Relaxed surfaces of BiPbTe3 (R-3)

Miller indices refer to the conventional cell with roughly a = 7.6 Å, c = 21.9 Å. A slab's termination, or an adsorbate's site, needn't be the most stable one. Unless it was free, the lattice is the bulk crystal's, which may come from another functional.

A (10-17) slab (8 Bi, 8 Pb and 24 Te atoms), relaxed in r2SCAN+rVV10 with the first 16 atoms held:
40
Lattice="7.6119 0 0 -3.8059 16.9921 0 0 0 25.8912" pbc="T T F"
Bi 3.806 1.986 11.084
Te 0.996 6.881 11.09
Pb 3.806 16.379 11.45
Pb 3.806 6.58 11.639
Bi 0 3.981 12.006
Te -0.996 16.079 12
Te 5.244 9.031 12.099
Te 1.372 10.593 12.833
Te 6.24 1.341 13.058
Te 2.368 2.903 13.792
Bi 0 7.953 13.886
Te -2.81 12.848 13.891
Pb 3.806 5.354 14.252
Pb 0 12.548 14.441
Te -0.996 5.054 14.801
Bi 3.806 9.948 14.807
Pb -0.086 1.41 7.501
Te 4.526 9.322 7.627
Te -3.017 15.727 8.324
Te 4.707 0.89 8.461
Bi 3.6 12.67 9.047
Bi -0.188 15.15 9.36
Te 1.382 3.021 9.499
Pb -0.748 9.601 9.533
Te 2.635 9.924 9.525
Te 5.227 4.617 10.047
Te -1.476 12.409 10.469
Te 2.078 13.835 11.25
Te 1.728 15.091 14.642
Te -2.329 16.518 15.423
Te 2.385 7.318 15.844
Te 4.977 2.011 16.366
Pb 0.748 2.333 16.358
Te -1.382 8.914 16.392
Bi 3.994 13.776 16.532
Bi 0.206 16.256 16.845
Te 2.905 11.044 17.431
Te -0.788 13.2 17.568
Te 3.086 2.612 18.264
Pb 0.086 10.524 18.39

A (10-11) slab (6 Bi, 6 Pb and 18 Te atoms), relaxed in r2SCAN+rVV10 with the first 14 atoms held:
30
Lattice="7.6119 0 0 -3.8059 7.5479 0 0 0 32.2376" pbc="T T F"
Bi 0 6.915 11.998
Te 2.368 4.867 12.395
Te 4.802 1.99 13.537
Pb 0 1.381 13.682
Pb 3.806 6.167 14.522
Te -0.996 5.558 14.667
Te 1.438 2.681 15.809
Bi 3.806 0.633 16.206
Te 2.434 6.283 17.05
Te 5.178 3.184 17.46
Bi 0 1.286 18.304
Te -1.438 6.786 18.701
Te 0.996 3.909 19.843
Pb 3.806 3.3 19.988
Te -2.817 7.483 7.159
Te 2.599 4.193 7.807
Pb -0.092 6.138 7.883
Pb 0.302 2.48 8.641
Te 5.012 0.732 9.484
Bi 3.63 6.291 9.67
Te -1.308 4.698 10.3
Te 1.447 1.339 11.194
Te 6.54 0.596 21.256
Pb 3.507 0.413 21.428
Te -2.481 5.307 21.655
Bi -0.051 3.276 22.557
Te 2.605 2.254 23.916
Te 0.566 6.015 24.043
Bi 3.742 4.88 24.197
Te -1.126 4.379 25.5

A (11-26) slab (10 Bi, 10 Pb and 30 Te atoms), relaxed in r2SCAN+rVV10 with the first 14 atoms held:
50
Lattice="11.3752 0 0 -5.0936 12.1605 0 0 0 27.0313" pbc="T T F"
Te 5.48 9.401 11.33
Pb -1.801 11.157 11.943
Pb 7.742 3.243 12.469
Te 0.461 4.999 13.082
Te -1.375 8.677 13.341
Te 1.794 0.986 13.386
Bi 6.964 7.682 13.521
Bi 5.258 11.732 13.511
Te 4.146 6.266 13.645
Te 2.222 10.736 13.691
Te 5.48 2.254 13.949
Pb 9.574 4.01 14.563
Pb 2.648 8.256 15.088
Te 6.742 10.013 15.702
Pb 1.726 3.813 6.594
Te 4.804 4.891 6.605
Te 3.445 8.957 7.022
Te 5.332 7.242 8.044
Te 2.44 1.314 8.098
Te -1.724 8.7 8.583
Te -0.333 4.574 8.677
Bi 4.942 2.509 8.903
Bi 1.029 9.915 8.945
Pb 2.547 6.165 8.99
Pb -3.79 10.691 9.597
Te 5.775 0.19 10.834
Bi -1.068 6.837 10.948
Te 9.469 1.376 11.021
Bi 0.855 2.845 10.958
Te 3.792 4.149 10.979
Te 7.37 5.738 10.99
Te 1.818 8.17 11.092
Te -0.971 11.244 15.939
Te 9.945 1.515 16.041
Te 7.847 5.877 16.01
Bi 7.009 0.416 16.083
Te 2.148 3.104 16.053
Bi 5.086 4.407 16.073
Te 0.165 7.063 16.197
Pb 4.637 8.723 17.434
Pb 3.393 1.088 18.041
Bi 0.998 4.744 18.128
Bi -0.182 9.499 18.086
Te 6.274 2.679 18.355
Te 2.571 10.713 18.449
Te 3.5 5.939 18.933
Te 0.609 0.011 18.987
Te -2.598 10.456 20.009
Te 1.136 2.361 20.426
Pb 4.215 3.44 20.437
